Relaxed structures from a DFT study of interstitial O in amorphous In-Zn oxide (In:Zn = 1:5)

They can include metastable forms and reference structures, such as a clean host or a free molecule. Learned potentials proposed many of the starting structures, and made any amorphous part.

A periodic cell (In12O79Zn60, charge -2), relaxed in HSE06:
151
Lattice="12.2209 0 0 0 12.2209 0 0 0 12.2209" pbc="T T T"
In 4.738 11.25 0.035
Zn 7.644 1.197 0.138
Zn 3.516 5.839 0.366
O 5.857 2.166 0.455
Zn 6.619 5.387 0.508
Zn 10.406 5.961 0.452
O 0.152 5.691 0.587
O 12.13 0.54 0.695
Zn 10.429 1.808 0.737
O 2.912 3.993 0.654
Zn 1.757 8.839 0.72
Zn 3.865 2.273 0.752
Zn 1.756 11.8 0.876
Zn 0.366 3.726 1.034
In 10.864 11.085 1.044
O 10.392 7.845 1.077
In 5.174 8.36 1.148
O 7.267 9.128 1.14
O 9.268 0.253 1.199
O 8.472 5.749 1.185
O 3.087 7.582 1.339
O 0.519 10.116 1.451
Zn 8.444 7.697 1.613
O 10.87 3.192 1.989
O 5.527 4.78 1.988
O 4.92 10.369 1.979
O 8.118 2.774 2.345
In 6.064 2.878 2.454
Zn 9.166 4.501 2.63
Zn 0.207 5.85 2.644
O 3.913 2.486 2.726
Zn 3.007 4.269 2.671
Zn 6.677 10.11 2.817
O 2.151 11.892 2.8
Zn 8.673 0.938 2.868
O 1.076 4.139 2.916
O 5.828 7.586 3.007
O 10.733 10.364 3.044
Zn 2.582 7.601 3.272
In 10.773 8.147 3.272
Zn 0.52 10.805 3.323
O 10.578 5.93 3.382
Zn 3.654 10.816 3.37
Zn 5.199 5.87 3.541
O 0.604 7.582 3.527
O 8.693 8.561 3.47
O 7.48 11.727 3.469
Zn 11.259 2.407 3.8
O 3.232 5.856 3.774
Zn 9.044 10.565 3.91
In 2.709 1.354 3.974
O 0.68 1.518 4.303
O 2.981 9.222 4.261
O 6.276 2.157 4.421
Zn 7.132 7.884 4.397
O 9.663 1.42 4.46
O 8.473 4.634 4.639
Zn 6.161 0.21 4.761
Zn 8.159 2.737 4.769
O 4.163 12.21 4.76
Zn 1.089 3.933 4.901
O 6.344 9.647 4.94
Zn 10.3 5.175 5.203
O 5.301 4.911 5.25
O 0.388 10.795 5.271
O 2.813 3.006 5.393
Zn 4.839 3.052 5.443
Zn 4.575 9.091 5.436
O 11.418 3.62 5.471
O 10.835 8.171 5.51
Zn 0.388 7.306 5.551
Zn 3.382 5.669 5.796
O 9.275 10.954 5.769
Zn 0.697 0.444 5.873
Zn 7.074 5.139 5.948
O 1.212 5.643 5.928
Zn 1.916 9.868 5.873
O 7.352 7.077 6.127
Zn 10.968 10.024 6.252
O 4.13 7.414 6.413
In 9.467 0.659 6.52
Zn 9.25 7.529 6.571
O 8.301 2.358 6.71
In 7.418 10.242 6.735
O 6.377 12.009 6.668
O 3.563 10.153 6.854
In 4.255 12.133 7.05
O 11.473 0.903 7.066
O 1.196 8.335 7.11
O 2.191 0.655 7.24
O 4.779 2.055 7.153
Zn 11.576 2.832 7.248
O 9.922 5.753 7.19
Zn 5.822 7.325 7.353
In 2.797 2.683 7.634
Zn 8.962 4.005 7.628
O 3.102 4.796 7.616
O 8.93 9.105 7.646
Zn 3.062 8.342 7.728
Zn 6.622 2.332 7.796
O 7.063 4.404 7.801
Zn 1.093 5.221 7.802
O 6.137 9.127 8.086
O 11.584 10.43 8.101
O 0.892 3.292 8.34
O 8.834 0.048 8.457
Zn 12.218 8.637 8.549
Zn 0.278 12.159 8.525
O 10.276 3.174 8.78
O 5.279 6.545 9.095
Zn 3.745 5.466 9.198
Zn 7.753 8.554 9.167
O 4.742 11.871 9.246
O 0.055 5.811 9.342
In 10.176 6.342 9.27
Zn 4.905 9.97 9.326
Zn 6.865 5.453 9.42
In 9.926 10.682 9.439
Zn 9.556 1.502 9.619
O 6.888 1.778 9.614
O 8.199 6.803 9.648
O 3.286 8.779 9.55
Zn 6.896 12.075 9.647
O 10.753 8.292 9.693
O 11.09 0.304 9.967
O 3.682 2.662 9.957
Zn 11.714 3.888 9.98
O 7.875 10.309 9.954
O 1.59 11.922 10.011
Zn 3.297 0.692 10.142
Zn 4.724 7.716 10.543
Zn 2.04 10.006 10.465
Zn 5.658 2.722 10.73
O 2.661 5.629 10.746
Zn 2.328 3.641 10.983
O 6.794 4.37 11.037
O 10.185 5.029 10.952
Zn 0.301 0.944 11.066
Zn 0.902 6.469 11.054
Zn 8.643 3.944 11.191
O 0.829 8.441 11.203
O 5.34 9.402 11.322
O 0.531 2.941 11.365
O 9.147 2.146 11.484
Zn 11.12 8.62 11.631
O 9.984 10.221 11.619
O 6.676 11.856 11.802
Zn 7.817 10.211 11.876
O 5.237 6.671 12.119
O 3.343 0.655 12.168
O 2.817 10.348 12.201
